Relaxed structures: I4/mmm WSi2(001) on Pm-3m HoMg(110)

6 cells of WSi2(001) on 3 of HoMg(110), with [100] along [1-11]; the film is strained by +1.7% and −4.1% in the plane and +0.5% along its normal. The learned potential PET-MAD placed the film on the substrate, for up to three pairs of terminations. DFT then relaxed up to 6 Å on each side of the interface, with the rest of the substrate held and the rest of the film rigid, and the same atoms of each slab alone.

The interface (15 Ho, 15 Mg, 36 Si and 18 W atoms), relaxed in r2SCAN+rVV10:
84
Lattice="3.7637 5.3226 0 -7.5273 5.3226 0 0 0 38.4" pbc="T T F"
Mg -1.883 2.651 7.569
Mg -5.647 7.974 7.569
Mg -1.883 7.974 7.569
Ho -3.764 5.312 7.725
Ho 0 5.312 7.725
Ho -3.764 10.634 7.725
Ho -0.005 2.66 10.251
Mg -5.646 5.323 10.337
Mg -1.882 5.323 10.337
Mg 1.882 5.323 10.337
Ho -3.769 7.982 10.251
Ho -0.005 7.982 10.251
Ho 0 0 12.98
Mg -1.882 2.661 12.98
Mg 1.882 2.661 12.98
Ho -3.764 5.323 12.98
Ho 0 5.323 12.98
Mg -1.882 7.984 12.98
Ho -3.747 2.672 15.586
Mg -5.667 5.288 15.57
Mg -1.859 5.357 15.57
Ho -3.778 7.973 15.587
Ho 0 2.661 15.703
Mg 1.882 5.322 15.792
Ho -3.762 5.319 18.146
Mg -1.881 7.98 18.246
Ho -0.294 5.048 18.446
Ho -7.229 5.591 18.446
Mg -2.216 2.37 18.506
Mg -5.307 8.269 18.507
Si 0.002 2.658 20.349
Si -2.408 4.354 20.394
Si 1.884 5.321 20.361
Si -5.114 6.286 20.394
Si -0.517 7.085 20.381
Si -3.241 8.877 20.381
W -4.708 3.997 21.646
W -2.813 6.642 21.646
W 0.287 0.446 21.736
W -0.282 4.871 21.736
W -2.182 2.21 21.76
W 2.187 3.108 21.759
Si 0.003 2.659 23.009
Si -2.517 4.433 22.973
Si 1.884 5.32 23.016
Si -5.005 6.207 22.973
Si -0.633 7.107 22.974
Si -3.125 8.856 22.973
Si -2.197 2.219 24.317
Si -4.704 3.991 24.296
Si -0.315 4.881 24.314
Si -7.208 5.759 24.314
Si -2.82 6.649 24.295
Si -5.327 8.422 24.317
W 0.002 2.659 25.631
W -2.507 4.433 25.631
W 1.884 5.32 25.631
W -5.016 6.207 25.631
W -0.625 7.094 25.631
W -3.135 8.869 25.631
Si -2.192 2.214 26.93
Si -4.701 3.988 26.93
Si -0.31 4.875 26.93
Si -7.21 5.762 26.93
Si -2.819 6.649 26.93
Si -5.328 8.423 26.93
Si 0.006 2.653 28.243
Si -2.503 4.428 28.243
Si 1.888 5.315 28.243
Si -5.012 6.202 28.243
Si -0.621 7.089 28.243
Si -3.13 8.863 28.243
W -2.191 2.211 29.488
W -4.7 3.985 29.488
W -0.309 4.872 29.488
W -7.21 5.759 29.488
W -2.819 6.646 29.488
W -5.328 8.42 29.488
Si 0.009 2.654 30.801
Si -2.501 4.428 30.801
Si 1.89 5.315 30.801
Si -5.01 6.202 30.801
Si -0.619 7.089 30.801
Si -3.128 8.864 30.801

The strained slab of I4/mmm WSi2(001) alone (36 Si and 18 W atoms), relaxed in r2SCAN+rVV10:
54
Lattice="3.7637 5.3226 0 -7.5273 5.3226 0 0 0 24" pbc="T T F"
Si 0.004 2.661 6.834
Si -2.505 4.435 6.834
Si 1.886 5.322 6.834
Si -5.014 6.209 6.834
Si -0.623 7.096 6.834
Si -3.132 8.871 6.834
W -2.191 2.217 8.108
W -4.7 3.992 8.108
W -0.309 4.879 8.108
W -7.209 5.766 8.108
W -2.818 6.653 8.108
W -5.327 8.427 8.108
Si 0.004 2.661 9.378
Si -2.505 4.435 9.378
Si 1.886 5.322 9.378
Si -5.014 6.209 9.378
Si -0.623 7.096 9.378
Si -3.132 8.871 9.378
Si -2.193 2.218 10.695
Si -4.702 3.993 10.695
Si -0.311 4.88 10.695
Si -7.211 5.767 10.695
Si -2.82 6.654 10.695
Si -5.329 8.428 10.695
W 0.003 2.662 11.999
W -2.506 4.436 11.999
W 1.884 5.324 11.999
W -5.016 6.211 11.999
W -0.625 7.098 11.999
W -3.134 8.872 11.999
Si -2.191 2.217 13.298
Si -4.7 3.991 13.298
Si -0.309 4.878 13.298
Si -7.209 5.765 13.298
Si -2.818 6.652 13.298
Si -5.327 8.427 13.298
Si 0.007 2.657 14.611
Si -2.502 4.431 14.611
Si 1.889 5.318 14.611
Si -5.011 6.205 14.611
Si -0.62 7.092 14.611
Si -3.13 8.866 14.611
W -2.191 2.214 15.856
W -4.7 3.988 15.856
W -0.309 4.875 15.856
W -7.209 5.762 15.856
W -2.818 6.649 15.856
W -5.327 8.424 15.856
Si 0.009 2.657 17.169
Si -2.5 4.431 17.169
Si 1.891 5.318 17.169
Si -5.009 6.205 17.169
Si -0.618 7.093 17.169
Si -3.127 8.867 17.169
